Relaxed structures from a DFT study of an adlayer of CH3O on Ru(0001)

They can include metastable forms and reference structures, such as a clean host or a free molecule. Learned potentials proposed many of the starting structures, and made any amorphous part.

A slab (CH3ORu64), relaxed in rev-vdW-DF2 with the first 32 atoms held:
69
Lattice="10.8425 0 0 -5.4212 9.3898 0 0 0 25" pbc="T T F"
Ru 0 1.565 6
Ru 2.711 1.565 6
Ru 5.421 1.565 6
Ru 8.132 1.565 6
Ru -1.355 3.912 6
Ru 1.355 3.912 6
Ru 4.066 3.912 6
Ru 6.777 3.912 6
Ru -2.711 6.26 6
Ru 0 6.26 6
Ru 2.711 6.26 6
Ru 5.421 6.26 6
Ru -4.066 8.607 6
Ru -1.355 8.607 6
Ru 1.355 8.607 6
Ru 4.066 8.607 6
Ru 1.355 0.783 8.138
Ru 4.066 0.783 8.138
Ru 6.777 0.783 8.138
Ru 9.487 0.783 8.138
Ru 0 3.13 8.138
Ru 2.711 3.13 8.138
Ru 5.421 3.13 8.138
Ru 8.132 3.13 8.138
Ru -1.355 5.477 8.138
Ru 1.355 5.477 8.138
Ru 4.066 5.477 8.138
Ru 6.777 5.477 8.138
Ru -2.711 7.825 8.138
Ru 0 7.825 8.138
Ru 2.711 7.825 8.138
Ru 5.421 7.825 8.138
Ru -1.349 3.909 10.234
Ru 0.013 1.565 10.277
Ru 2.72 1.56 10.269
Ru 5.426 1.559 10.268
Ru 8.13 1.565 10.276
Ru 1.362 3.902 10.277
Ru 4.074 3.909 10.272
Ru 6.783 3.899 10.276
Ru -2.696 6.261 10.276
Ru -0.001 6.262 10.276
Ru 2.721 6.256 10.266
Ru 5.423 6.259 10.266
Ru -4.059 8.602 10.272
Ru -1.348 8.606 10.268
Ru 1.362 8.603 10.273
Ru 4.074 8.6 10.266
Ru 9.49 0.736 12.322
Ru 1.361 0.781 12.331
Ru 4.067 0.782 12.337
Ru 6.776 0.781 12.333
Ru 2.715 3.126 12.331
Ru 5.424 3.126 12.332
Ru 1.397 5.499 12.322
Ru 4.069 5.47 12.333
Ru 6.746 5.495 12.321
Ru -2.706 7.825 12.332
Ru 0.001 7.826 12.333
Ru 2.712 7.824 12.33
Ru 5.429 7.826 12.333
Ru 0.012 3.123 12.361
Ru 8.128 3.124 12.36
Ru -1.353 5.484 12.36
O -1.348 3.907 13.83
C -1.344 3.901 15.268
H -1.319 2.858 15.616
H -2.257 4.399 15.624
H -0.453 4.441 15.621

A slab (CH3ORu64), relaxed in rev-vdW-DF2 with the first 32 atoms held:
69
Lattice="10.8425 0 0 -5.4212 9.3898 0 0 0 25" pbc="T T F"
Ru 0 1.565 6
Ru 2.711 1.565 6
Ru 5.421 1.565 6
Ru 8.132 1.565 6
Ru -1.355 3.912 6
Ru 1.355 3.912 6
Ru 4.066 3.912 6
Ru 6.777 3.912 6
Ru -2.711 6.26 6
Ru 0 6.26 6
Ru 2.711 6.26 6
Ru 5.421 6.26 6
Ru -4.066 8.607 6
Ru -1.355 8.607 6
Ru 1.355 8.607 6
Ru 4.066 8.607 6
Ru 1.355 0.783 8.138
Ru 4.066 0.783 8.138
Ru 6.777 0.783 8.138
Ru 9.487 0.783 8.138
Ru 0 3.13 8.138
Ru 2.711 3.13 8.138
Ru 5.421 3.13 8.138
Ru 8.132 3.13 8.138
Ru -1.355 5.477 8.138
Ru 1.355 5.477 8.138
Ru 4.066 5.477 8.138
Ru 6.777 5.477 8.138
Ru -2.711 7.825 8.138
Ru 0 7.825 8.138
Ru 2.711 7.825 8.138
Ru 5.421 7.825 8.138
Ru 0.006 1.568 10.258
Ru 2.722 1.565 10.28
Ru 5.428 1.557 10.272
Ru 8.133 1.565 10.276
Ru -1.348 3.905 10.27
Ru 1.363 3.905 10.269
Ru 4.07 3.91 10.271
Ru 6.787 3.91 10.272
Ru 5.427 6.25 10.279
Ru -2.707 6.258 10.269
Ru 0.007 6.256 10.267
Ru 2.721 6.257 10.269
Ru -4.054 8.6 10.256
Ru -1.352 8.605 10.269
Ru 1.365 8.604 10.27
Ru 4.066 8.601 10.258
Ru 1.342 0.769 12.346
Ru 4.078 0.781 12.332
Ru 6.772 0.78 12.332
Ru 9.506 0.772 12.349
Ru 2.718 3.135 12.333
Ru 5.425 3.128 12.334
Ru 8.131 3.135 12.332
Ru 0.005 3.17 12.332
Ru -1.352 5.477 12.333
Ru 1.354 5.478 12.332
Ru 4.066 5.468 12.333
Ru 6.784 5.468 12.331
Ru -2.674 7.804 12.329
Ru 0.002 7.822 12.333
Ru 2.678 7.8 12.332
Ru 5.426 7.843 12.346
O 10.84 0.001 13.868
C 10.833 0.003 15.301
H -0.011 1.044 15.657
H -4.531 8.873 15.662
H 4.509 8.873 15.654

A slab (CH3ORu64), relaxed in rev-vdW-DF2 with the first 32 atoms held:
69
Lattice="10.8425 0 0 -5.4212 9.3898 0 0 0 25" pbc="T T F"
Ru 0 1.565 6
Ru 2.711 1.565 6
Ru 5.421 1.565 6
Ru 8.132 1.565 6
Ru -1.355 3.912 6
Ru 1.355 3.912 6
Ru 4.066 3.912 6
Ru 6.777 3.912 6
Ru -2.711 6.26 6
Ru 0 6.26 6
Ru 2.711 6.26 6
Ru 5.421 6.26 6
Ru -4.066 8.607 6
Ru -1.355 8.607 6
Ru 1.355 8.607 6
Ru 4.066 8.607 6
Ru 1.355 0.783 8.138
Ru 4.066 0.783 8.138
Ru 6.777 0.783 8.138
Ru 9.487 0.783 8.138
Ru 0 3.13 8.138
Ru 2.711 3.13 8.138
Ru 5.421 3.13 8.138
Ru 8.132 3.13 8.138
Ru -1.355 5.477 8.138
Ru 1.355 5.477 8.138
Ru 4.066 5.477 8.138
Ru 6.777 5.477 8.138
Ru -2.711 7.825 8.138
Ru 0 7.825 8.138
Ru 2.711 7.825 8.138
Ru 5.421 7.825 8.138
Ru 1.362 3.909 10.234
Ru -0.002 1.565 10.277
Ru 2.723 1.565 10.277
Ru 5.43 1.56 10.269
Ru 8.136 1.559 10.268
Ru -1.349 3.899 10.276
Ru 4.072 3.902 10.277
Ru 6.785 3.909 10.271
Ru -2.708 6.259 10.266
Ru 0.015 6.261 10.276
Ru 2.71 6.261 10.276
Ru 5.431 6.257 10.266
Ru -4.058 8.6 10.266
Ru -1.349 8.602 10.272
Ru 1.363 8.606 10.268
Ru 4.073 8.604 10.273
Ru 1.358 0.736 12.323
Ru 4.072 0.781 12.331
Ru 6.778 0.782 12.337
Ru 9.487 0.781 12.333
Ru 5.426 3.126 12.331
Ru 8.135 3.126 12.332
Ru -1.386 5.495 12.321
Ru 4.108 5.499 12.322
Ru 6.779 5.47 12.333
Ru -2.703 7.826 12.333
Ru 0.005 7.825 12.332
Ru 2.712 7.826 12.333
Ru 5.423 7.824 12.33
Ru -0.004 3.125 12.361
Ru 2.722 3.123 12.362
Ru 1.358 5.483 12.36
O 1.364 3.909 13.832
C 1.373 3.913 15.27
H 1.382 2.873 15.626
H 0.47 4.43 15.626
H 2.274 4.441 15.616

A slab (CH3ORu64), relaxed in rev-vdW-DF2 with the first 32 atoms held:
69
Lattice="10.8425 0 0 -5.4212 9.3898 0 0 0 25" pbc="T T F"
Ru 0 1.565 6
Ru 2.711 1.565 6
Ru 5.421 1.565 6
Ru 8.132 1.565 6
Ru -1.355 3.912 6
Ru 1.355 3.912 6
Ru 4.066 3.912 6
Ru 6.777 3.912 6
Ru -2.711 6.26 6
Ru 0 6.26 6
Ru 2.711 6.26 6
Ru 5.421 6.26 6
Ru -4.066 8.607 6
Ru -1.355 8.607 6
Ru 1.355 8.607 6
Ru 4.066 8.607 6
Ru 1.355 0.783 8.138
Ru 4.066 0.783 8.138
Ru 6.777 0.783 8.138
Ru 9.487 0.783 8.138
Ru 0 3.13 8.138
Ru 2.711 3.13 8.138
Ru 5.421 3.13 8.138
Ru 8.132 3.13 8.138
Ru -1.355 5.477 8.138
Ru 1.355 5.477 8.138
Ru 4.066 5.477 8.138
Ru 6.777 5.477 8.138
Ru -2.711 7.825 8.138
Ru 0 7.825 8.138
Ru 2.711 7.825 8.138
Ru 5.421 7.825 8.138
Ru 0.004 1.563 10.269
Ru 2.721 1.562 10.27
Ru 5.422 1.558 10.258
Ru 8.144 1.558 10.257
Ru -1.344 3.913 10.279
Ru 1.363 3.904 10.271
Ru 4.067 3.912 10.277
Ru 6.782 3.916 10.258
Ru -2.703 6.252 10.269
Ru 0.004 6.258 10.271
Ru 2.721 6.258 10.272
Ru 5.429 6.253 10.27
Ru -4.059 8.603 10.267
Ru -1.345 8.604 10.269
Ru 1.361 8.597 10.279
Ru 4.069 8.605 10.269
Ru 1.357 0.779 12.333
Ru 4.034 0.758 12.332
Ru 6.781 0.8 12.346
Ru 9.524 0.761 12.329
Ru 0.012 3.128 12.331
Ru 2.706 3.128 12.332
Ru 8.118 3.116 12.346
Ru -1.348 5.482 12.333
Ru 1.359 5.475 12.334
Ru 4.065 5.483 12.332
Ru 6.782 5.518 12.332
Ru -2.712 7.826 12.332
Ru 0 7.816 12.333
Ru 2.718 7.815 12.332
Ru 5.425 7.825 12.333
Ru 5.439 3.119 12.35
O 6.777 2.348 13.868
C 6.78 2.349 15.302
H 5.88 1.828 15.661
H 7.683 1.829 15.654
H 6.78 3.39 15.656

A slab (C2H6O2Ru64), relaxed in rev-vdW-DF2 with the first 32 atoms held:
74
Lattice="10.8425 0 0 -5.4212 9.3898 0 0 0 25" pbc="T T F"
Ru 0 1.565 6
Ru 2.711 1.565 6
Ru 5.421 1.565 6
Ru 8.132 1.565 6
Ru -1.355 3.912 6
Ru 1.355 3.912 6
Ru 4.066 3.912 6
Ru 6.777 3.912 6
Ru -2.711 6.26 6
Ru 0 6.26 6
Ru 2.711 6.26 6
Ru 5.421 6.26 6
Ru -4.066 8.607 6
Ru -1.355 8.607 6
Ru 1.355 8.607 6
Ru 4.066 8.607 6
Ru 1.355 0.783 8.138
Ru 4.066 0.783 8.138
Ru 6.777 0.783 8.138
Ru 9.487 0.783 8.138
Ru 0 3.13 8.138
Ru 2.711 3.13 8.138
Ru 5.421 3.13 8.138
Ru 8.132 3.13 8.138
Ru -1.355 5.477 8.138
Ru 1.355 5.477 8.138
Ru 4.066 5.477 8.138
Ru 6.777 5.477 8.138
Ru -2.711 7.825 8.138
Ru 0 7.825 8.138
Ru 2.711 7.825 8.138
Ru 5.421 7.825 8.138
Ru 0.012 1.562 10.267
Ru 2.708 1.557 10.253
Ru 5.425 1.569 10.272
Ru 8.139 1.567 10.279
Ru -1.347 3.899 10.275
Ru 1.358 3.914 10.276
Ru 4.078 3.904 10.274
Ru 6.783 3.911 10.254
Ru -2.714 6.265 10.274
Ru 0.014 6.26 10.267
Ru 2.715 6.255 10.265
Ru 5.434 6.256 10.278
Ru -4.055 8.607 10.265
Ru -1.349 8.597 10.279
Ru 1.36 8.604 10.264
Ru 4.072 8.602 10.269
Ru 6.808 0.721 12.325
Ru 1.32 0.759 12.332
Ru 4.058 0.789 12.341
Ru 9.488 0.782 12.329
Ru -0.001 3.124 12.328
Ru 2.717 3.114 12.341
Ru -1.31 5.5 12.32
Ru 1.359 5.478 12.329
Ru 4.037 5.532 12.326
Ru -2.712 7.823 12.331
Ru 0.008 7.821 12.327
Ru 2.72 7.829 12.332
Ru 5.424 7.823 12.329
Ru 5.409 3.12 12.432
Ru 8.162 3.121 12.352
Ru 6.786 5.502 12.354
O 6.88 3.962 13.833
O 3.971 2.296 13.883
C 3.87 2.248 15.307
C 6.963 4.004 15.264
H 7.881 4.537 15.548
H 2.946 1.716 15.581
H 4.739 1.71 15.716
H 6.994 2.974 15.652
H 3.834 3.275 15.704
H 6.085 4.538 15.658

A slab (C2H6O2Ru64), relaxed in rev-vdW-DF2 with the first 32 atoms held:
74
Lattice="10.8425 0 0 -5.4212 9.3898 0 0 0 25" pbc="T T F"
Ru 0 1.565 6
Ru 2.711 1.565 6
Ru 5.421 1.565 6
Ru 8.132 1.565 6
Ru -1.355 3.912 6
Ru 1.355 3.912 6
Ru 4.066 3.912 6
Ru 6.777 3.912 6
Ru -2.711 6.26 6
Ru 0 6.26 6
Ru 2.711 6.26 6
Ru 5.421 6.26 6
Ru -4.066 8.607 6
Ru -1.355 8.607 6
Ru 1.355 8.607 6
Ru 4.066 8.607 6
Ru 1.355 0.783 8.138
Ru 4.066 0.783 8.138
Ru 6.777 0.783 8.138
Ru 9.487 0.783 8.138
Ru 0 3.13 8.138
Ru 2.711 3.13 8.138
Ru 5.421 3.13 8.138
Ru 8.132 3.13 8.138
Ru -1.355 5.477 8.138
Ru 1.355 5.477 8.138
Ru 4.066 5.477 8.138
Ru 6.777 5.477 8.138
Ru -2.711 7.825 8.138
Ru 0 7.825 8.138
Ru 2.711 7.825 8.138
Ru 5.421 7.825 8.138
Ru -1.349 3.913 10.233
Ru 4.073 8.6 10.23
Ru 0.007 1.57 10.283
Ru 2.721 1.56 10.267
Ru 5.423 1.562 10.266
Ru 8.136 1.569 10.283
Ru 1.362 3.902 10.279
Ru 4.074 3.906 10.268
Ru 6.781 3.899 10.277
Ru -2.695 6.259 10.275
Ru -0.003 6.259 10.275
Ru 2.711 6.26 10.273
Ru 5.43 6.262 10.274
Ru -4.059 8.595 10.279
Ru -1.348 8.607 10.272
Ru 1.36 8.594 10.281
Ru 9.49 0.741 12.331
Ru 1.401 0.801 12.322
Ru 4.067 0.777 12.338
Ru 6.741 0.798 12.323
Ru 2.714 3.128 12.329
Ru 5.426 3.129 12.333
Ru 4.068 5.427 12.323
Ru 1.391 5.496 12.324
Ru 6.75 5.494 12.321
Ru -2.702 7.823 12.332
Ru -0.002 7.824 12.334
Ru 0.008 3.127 12.357
Ru 8.131 3.129 12.355
Ru -1.354 5.479 12.363
Ru 2.711 7.814 12.358
Ru 5.43 7.816 12.361
O -1.347 3.908 13.843
O 4.071 8.593 13.845
C -1.34 3.911 15.276
C 4.076 8.595 15.278
H -1.36 2.871 15.634
H -0.425 4.413 15.627
H -2.229 4.451 15.634
H 4.065 7.555 15.637
H 3.18 9.126 15.635
H 4.986 9.104 15.63

A slab (C2H6O2Ru64), relaxed in rev-vdW-DF2 with the first 32 atoms held:
74
Lattice="10.8425 0 0 -5.4212 9.3898 0 0 0 25" pbc="T T F"
Ru 0 1.565 6
Ru 2.711 1.565 6
Ru 5.421 1.565 6
Ru 8.132 1.565 6
Ru -1.355 3.912 6
Ru 1.355 3.912 6
Ru 4.066 3.912 6
Ru 6.777 3.912 6
Ru -2.711 6.26 6
Ru 0 6.26 6
Ru 2.711 6.26 6
Ru 5.421 6.26 6
Ru -4.066 8.607 6
Ru -1.355 8.607 6
Ru 1.355 8.607 6
Ru 4.066 8.607 6
Ru 1.355 0.783 8.138
Ru 4.066 0.783 8.138
Ru 6.777 0.783 8.138
Ru 9.487 0.783 8.138
Ru 0 3.13 8.138
Ru 2.711 3.13 8.138
Ru 5.421 3.13 8.138
Ru 8.132 3.13 8.138
Ru -1.355 5.477 8.138
Ru 1.355 5.477 8.138
Ru 4.066 5.477 8.138
Ru 6.777 5.477 8.138
Ru -2.711 7.825 8.138
Ru 0 7.825 8.138
Ru 2.711 7.825 8.138
Ru 5.421 7.825 8.138
Ru -1.351 3.909 10.233
Ru 0.011 1.561 10.275
Ru 2.72 1.556 10.268
Ru 5.422 1.561 10.272
Ru 8.132 1.565 10.277
Ru 1.361 3.902 10.274
Ru 4.077 3.91 10.272
Ru 6.778 3.895 10.292
Ru -2.69 6.258 10.263
Ru -0.001 6.265 10.275
Ru 2.722 6.257 10.269
Ru 5.417 6.255 10.255
Ru -4.06 8.61 10.259
Ru -1.343 8.61 10.281
Ru 1.361 8.6 10.275
Ru 4.068 8.605 10.273
Ru 9.488 0.741 12.323
Ru 1.364 0.821 12.328
Ru 4.069 0.788 12.338
Ru 6.779 0.777 12.335
Ru 2.713 3.129 12.331
Ru 5.413 3.114 12.335
Ru 4.032 5.448 12.332
Ru -1.329 5.46 12.345
Ru 1.396 5.497 12.323
Ru 6.751 5.509 12.329
Ru -2.726 7.818 12.344
Ru 0.01 7.826 12.334
Ru 2.703 7.824 12.329
Ru 5.443 7.821 12.35
Ru 0.005 3.116 12.361
Ru 8.136 3.119 12.354
O -1.344 3.898 13.844
O 6.769 7.052 13.875
C -1.316 3.856 15.277
C 6.737 7.103 15.302
H -1.251 2.807 15.601
H -0.44 4.418 15.634
H -4.173 8.153 15.624
H -2.242 4.308 15.664
H 5.861 6.544 15.665
H -3.181 6.655 15.699

A slab (C2H6O2Ru64), relaxed in rev-vdW-DF2 with the first 32 atoms held:
74
Lattice="10.8425 0 0 -5.4212 9.3898 0 0 0 25" pbc="T T F"
Ru 0 1.565 6
Ru 2.711 1.565 6
Ru 5.421 1.565 6
Ru 8.132 1.565 6
Ru -1.355 3.912 6
Ru 1.355 3.912 6
Ru 4.066 3.912 6
Ru 6.777 3.912 6
Ru -2.711 6.26 6
Ru 0 6.26 6
Ru 2.711 6.26 6
Ru 5.421 6.26 6
Ru -4.066 8.607 6
Ru -1.355 8.607 6
Ru 1.355 8.607 6
Ru 4.066 8.607 6
Ru 1.355 0.783 8.138
Ru 4.066 0.783 8.138
Ru 6.777 0.783 8.138
Ru 9.487 0.783 8.138
Ru 0 3.13 8.138
Ru 2.711 3.13 8.138
Ru 5.421 3.13 8.138
Ru 8.132 3.13 8.138
Ru -1.355 5.477 8.138
Ru 1.355 5.477 8.138
Ru 4.066 5.477 8.138
Ru 6.777 5.477 8.138
Ru -2.711 7.825 8.138
Ru 0 7.825 8.138
Ru 2.711 7.825 8.138
Ru 5.421 7.825 8.138
Ru 0.006 1.563 10.27
Ru 2.712 1.558 10.256
Ru 5.437 1.558 10.256
Ru 8.135 1.558 10.279
Ru -1.343 3.902 10.26
Ru 1.355 3.913 10.277
Ru 4.074 3.918 10.259
Ru 6.782 3.911 10.268
Ru 2.719 6.249 10.272
Ru -2.707 6.265 10.261
Ru 0.015 6.262 10.281
Ru 5.423 6.256 10.278
Ru -4.055 8.601 10.27
Ru -1.349 8.595 10.28
Ru 1.356 8.607 10.27
Ru 4.076 8.605 10.27
Ru 1.325 0.76 12.332
Ru 4.065 0.796 12.345
Ru 6.808 0.753 12.33
Ru 9.492 0.774 12.332
Ru 0.028 3.107 12.328
Ru 2.722 3.119 12.35
Ru 5.383 3.1 12.336
Ru 8.146 3.145 12.345
Ru -1.365 5.465 12.347
Ru 1.365 5.481 12.33
Ru 4.061 5.518 12.333
Ru 6.798 5.475 12.35
Ru 0.012 7.825 12.331
Ru 2.713 7.824 12.335
Ru 5.418 7.831 12.331
Ru -2.711 7.858 12.332
O 4.069 2.347 13.873
O -2.706 4.699 13.871
C 4.096 2.356 15.303
C -2.683 4.709 15.301
H 5.003 1.836 15.648
H -1.777 4.191 15.649
H 3.202 1.838 15.682
H 4.101 3.399 15.656
H 7.264 4.192 15.679
H -2.677 5.752 15.653

A slab (C4H12O4Ru64), relaxed in rev-vdW-DF2 with the first 32 atoms held:
84
Lattice="10.8425 0 0 -5.4212 9.3898 0 0 0 25" pbc="T T F"
Ru 0 1.565 6
Ru 2.711 1.565 6
Ru 5.421 1.565 6
Ru 8.132 1.565 6
Ru -1.355 3.912 6
Ru 1.355 3.912 6
Ru 4.066 3.912 6
Ru 6.777 3.912 6
Ru -2.711 6.26 6
Ru 0 6.26 6
Ru 2.711 6.26 6
Ru 5.421 6.26 6
Ru -4.066 8.607 6
Ru -1.355 8.607 6
Ru 1.355 8.607 6
Ru 4.066 8.607 6
Ru 1.355 0.783 8.138
Ru 4.066 0.783 8.138
Ru 6.777 0.783 8.138
Ru 9.487 0.783 8.138
Ru 0 3.13 8.138
Ru 2.711 3.13 8.138
Ru 5.421 3.13 8.138
Ru 8.132 3.13 8.138
Ru -1.355 5.477 8.138
Ru 1.355 5.477 8.138
Ru 4.066 5.477 8.138
Ru 6.777 5.477 8.138
Ru -2.711 7.825 8.138
Ru 0 7.825 8.138
Ru 2.711 7.825 8.138
Ru 5.421 7.825 8.138
Ru 0.013 1.562 10.276
Ru 2.718 1.561 10.279
Ru 5.426 1.556 10.277
Ru 8.136 1.566 10.274
Ru -1.347 3.907 10.262
Ru 1.364 3.903 10.276
Ru 4.064 3.91 10.27
Ru 6.787 3.915 10.264
Ru -2.708 6.25 10.264
Ru 0.001 6.256 10.274
Ru 2.717 6.269 10.25
Ru 5.432 6.254 10.286
Ru -4.065 8.61 10.27
Ru -1.345 8.608 10.277
Ru 1.373 8.597 10.269
Ru 4.061 8.597 10.25
Ru 4.111 0.756 12.334
Ru 6.763 0.813 12.318
Ru 9.511 0.79 12.328
Ru 5.495 3.142 12.321
Ru 8.135 3.129 12.33
Ru -0.062 3.166 12.328
Ru -1.353 5.476 12.33
Ru 1.361 5.453 12.328
Ru 4.064 5.456 12.328
Ru 6.789 5.47 12.326
Ru -2.684 7.755 12.321
Ru -0.034 7.822 12.318
Ru 5.439 7.838 12.328
Ru 1.324 0.751 12.418
Ru 2.722 3.173 12.418
Ru 2.672 7.847 12.398
O 2.822 1.5 13.815
O 2.724 4.796 13.881
O 5.34 9.327 13.881
O 2.624 7.874 14.377
H 6.902 0.189 14.8
H 0.578 8.027 14.803
C 1.568 8.489 15.05
C 2.956 1.422 15.236
C 2.755 4.874 15.306
C 5.286 9.261 15.306
H 2.995 0.362 15.533
H 3.891 1.92 15.535
H 2.788 5.936 15.586
H 4.383 8.698 15.584
H -0.184 0.893 15.716
H 2.096 1.917 15.713
H 1.847 4.401 15.715
H 3.655 4.36 15.68
H -4.661 8.741 15.681
H 1.721 8.404 16.146

A slab (C4H12O4Ru64), relaxed in rev-vdW-DF2 with the first 32 atoms held:
84
Lattice="10.8425 0 0 -5.4212 9.3898 0 0 0 25" pbc="T T F"
Ru 0 1.565 6
Ru 2.711 1.565 6
Ru 5.421 1.565 6
Ru 8.132 1.565 6
Ru -1.355 3.912 6
Ru 1.355 3.912 6
Ru 4.066 3.912 6
Ru 6.777 3.912 6
Ru -2.711 6.26 6
Ru 0 6.26 6
Ru 2.711 6.26 6
Ru 5.421 6.26 6
Ru -4.066 8.607 6
Ru -1.355 8.607 6
Ru 1.355 8.607 6
Ru 4.066 8.607 6
Ru 1.355 0.783 8.138
Ru 4.066 0.783 8.138
Ru 6.777 0.783 8.138
Ru 9.487 0.783 8.138
Ru 0 3.13 8.138
Ru 2.711 3.13 8.138
Ru 5.421 3.13 8.138
Ru 8.132 3.13 8.138
Ru -1.355 5.477 8.138
Ru 1.355 5.477 8.138
Ru 4.066 5.477 8.138
Ru 6.777 5.477 8.138
Ru -2.711 7.825 8.138
Ru 0 7.825 8.138
Ru 2.711 7.825 8.138
Ru 5.421 7.825 8.138
Ru 0.015 1.552 10.268
Ru 2.713 1.562 10.257
Ru 5.429 1.558 10.276
Ru 8.13 1.561 10.259
Ru -1.353 3.913 10.266
Ru 1.364 3.912 10.289
Ru 4.064 3.909 10.269
Ru 6.778 3.912 10.274
Ru -2.713 6.244 10.257
Ru 0.006 6.253 10.263
Ru 2.711 6.27 10.259
Ru 5.435 6.262 10.28
Ru -4.077 8.604 10.287
Ru -1.342 8.615 10.261
Ru 1.367 8.605 10.279
Ru 4.071 8.591 10.283
Ru 1.369 0.76 12.341
Ru 4.079 0.801 12.344
Ru 6.748 0.768 12.328
Ru 9.483 0.791 12.342
Ru -0.055 3.115 12.329
Ru 5.476 3.132 12.322
Ru 8.136 3.106 12.348
Ru -1.358 5.522 12.331
Ru 1.399 5.485 12.339
Ru 4.063 5.483 12.346
Ru 6.742 5.455 12.325
Ru -2.705 7.776 12.328
Ru -0.005 7.813 12.341
Ru 5.414 7.815 12.333
Ru 2.71 7.863 12.334
Ru 2.719 3.128 12.397
O 2.712 1.455 13.87
O 9.471 2.348 13.885
O 2.71 4.817 13.895
O -1.349 7.019 13.886
C 2.717 1.389 15.293
C 9.415 2.356 15.307
C 2.718 4.98 15.307
C -1.306 6.922 15.304
H 2.587 0.341 15.609
H 8.477 1.883 15.637
H 2.737 6.055 15.552
H -0.437 6.312 15.604
H -0.571 1.789 15.709
H 3.676 1.777 15.674
H 1.887 1.994 15.691
H -1.391 3.397 15.67
H 1.81 4.522 15.736
H 3.614 4.495 15.727
H -2.233 6.45 15.668
H -1.205 7.93 15.738

A slab (C4H12O4Ru64), relaxed in rev-vdW-DF2 with the first 32 atoms held:
84
Lattice="10.8425 0 0 -5.4212 9.3898 0 0 0 25" pbc="T T F"
Ru 0 1.565 6
Ru 2.711 1.565 6
Ru 5.421 1.565 6
Ru 8.132 1.565 6
Ru -1.355 3.912 6
Ru 1.355 3.912 6
Ru 4.066 3.912 6
Ru 6.777 3.912 6
Ru -2.711 6.26 6
Ru 0 6.26 6
Ru 2.711 6.26 6
Ru 5.421 6.26 6
Ru -4.066 8.607 6
Ru -1.355 8.607 6
Ru 1.355 8.607 6
Ru 4.066 8.607 6
Ru 1.355 0.783 8.138
Ru 4.066 0.783 8.138
Ru 6.777 0.783 8.138
Ru 9.487 0.783 8.138
Ru 0 3.13 8.138
Ru 2.711 3.13 8.138
Ru 5.421 3.13 8.138
Ru 8.132 3.13 8.138
Ru -1.355 5.477 8.138
Ru 1.355 5.477 8.138
Ru 4.066 5.477 8.138
Ru 6.777 5.477 8.138
Ru -2.711 7.825 8.138
Ru 0 7.825 8.138
Ru 2.711 7.825 8.138
Ru 5.421 7.825 8.138
Ru 2.725 1.554 10.249
Ru 4.072 8.604 10.245
Ru -0.002 1.566 10.282
Ru 5.417 1.565 10.268
Ru 8.139 1.573 10.28
Ru -1.351 3.911 10.256
Ru 1.357 3.906 10.269
Ru 4.078 3.914 10.273
Ru 6.774 3.893 10.286
Ru -2.687 6.259 10.26
Ru -0.002 6.259 10.276
Ru 2.714 6.255 10.275
Ru 5.418 6.265 10.273
Ru -4.067 8.592 10.287
Ru -1.346 8.611 10.277
Ru 1.359 8.591 10.274
Ru 9.461 0.739 12.327
Ru 1.405 0.829 12.325
Ru 4.103 0.766 12.327
Ru 6.739 0.8 12.318
Ru 2.705 3.121 12.338
Ru 5.419 3.118 12.331
Ru 8.113 3.122 12.344
Ru 4.033 5.42 12.327
Ru -1.336 5.474 12.343
Ru 1.388 5.525 12.326
Ru 6.757 5.495 12.323
Ru -2.698 7.812 12.34
Ru -0.001 7.824 12.332
Ru 2.702 7.812 12.345
Ru 0.005 3.13 12.404
Ru 5.42 7.809 12.416
O 1.482 2.285 13.907
O -1.433 3.935 13.859
O -3.991 7.007 13.887
O 3.938 8.66 13.88
C 1.706 2.218 15.309
C -1.455 3.878 15.283
C -3.956 7.056 15.306
C 3.748 8.717 15.292
H 2.65 1.684 15.506
H 2.808 9.25 15.51
H -1.373 2.827 15.607
H -2.408 4.293 15.647
H -4.024 8.104 15.642
H 1.773 3.239 15.72
H -0.612 4.463 15.686
H 6.044 6.475 15.719
H -3.004 6.63 15.661
H 3.689 7.693 15.694
H 0.872 1.681 15.793
H 4.594 9.251 15.756

A slab (C4H12O4Ru64), relaxed in rev-vdW-DF2 with the first 32 atoms held:
84
Lattice="10.8425 0 0 -5.4212 9.3898 0 0 0 25" pbc="T T F"
Ru 0 1.565 6
Ru 2.711 1.565 6
Ru 5.421 1.565 6
Ru 8.132 1.565 6
Ru -1.355 3.912 6
Ru 1.355 3.912 6
Ru 4.066 3.912 6
Ru 6.777 3.912 6
Ru -2.711 6.26 6
Ru 0 6.26 6
Ru 2.711 6.26 6
Ru 5.421 6.26 6
Ru -4.066 8.607 6
Ru -1.355 8.607 6
Ru 1.355 8.607 6
Ru 4.066 8.607 6
Ru 1.355 0.783 8.138
Ru 4.066 0.783 8.138
Ru 6.777 0.783 8.138
Ru 9.487 0.783 8.138
Ru 0 3.13 8.138
Ru 2.711 3.13 8.138
Ru 5.421 3.13 8.138
Ru 8.132 3.13 8.138
Ru -1.355 5.477 8.138
Ru 1.355 5.477 8.138
Ru 4.066 5.477 8.138
Ru 6.777 5.477 8.138
Ru -2.711 7.825 8.138
Ru 0 7.825 8.138
Ru 2.711 7.825 8.138
Ru 5.421 7.825 8.138
Ru 2.713 6.256 10.231
Ru 0.013 1.563 10.275
Ru 2.706 1.554 10.254
Ru 5.428 1.563 10.272
Ru 8.136 1.57 10.28
Ru -1.348 3.894 10.292
Ru 1.346 3.911 10.286
Ru 4.08 3.907 10.276
Ru 6.783 3.911 10.258
Ru 0.019 6.247 10.261
Ru -2.719 6.262 10.264
Ru 5.436 6.258 10.283
Ru -4.062 8.608 10.276
Ru -1.353 8.608 10.264
Ru 1.367 8.614 10.286
Ru 4.065 8.607 10.277
Ru 6.81 0.745 12.33
Ru 1.31 0.768 12.333
Ru 4.061 0.824 12.332
Ru 9.491 0.784 12.332
Ru 0.007 3.106 12.336
Ru 2.703 3.079 12.331
Ru -1.323 5.509 12.324
Ru 1.383 5.475 12.339
Ru 4.042 5.526 12.328
Ru 6.768 5.478 12.345
Ru -2.695 7.815 12.345
Ru -0.032 7.834 12.322
Ru 5.456 7.848 12.322
Ru 5.434 3.117 12.396
Ru 8.141 3.124 12.351
Ru 2.715 7.83 12.354
O 3.957 2.278 13.902
O 6.865 3.956 13.867
O 2.716 6.272 13.867
O -1.354 7.06 13.886
C 3.826 2.123 15.309
C 6.927 3.936 15.291
C 2.757 6.311 15.292
C -1.374 7.126 15.306
H 2.882 1.601 15.537
H 6.887 2.893 15.642
H 7.874 4.392 15.619
H 3.714 6.751 15.615
H -1.227 8.17 15.629
H 4.675 1.535 15.696
H 6.077 4.506 15.701
H 2.659 5.287 15.686
H -0.568 6.494 15.714
H -2.348 6.767 15.678
H 1.925 6.932 15.662
H 3.818 3.115 15.79
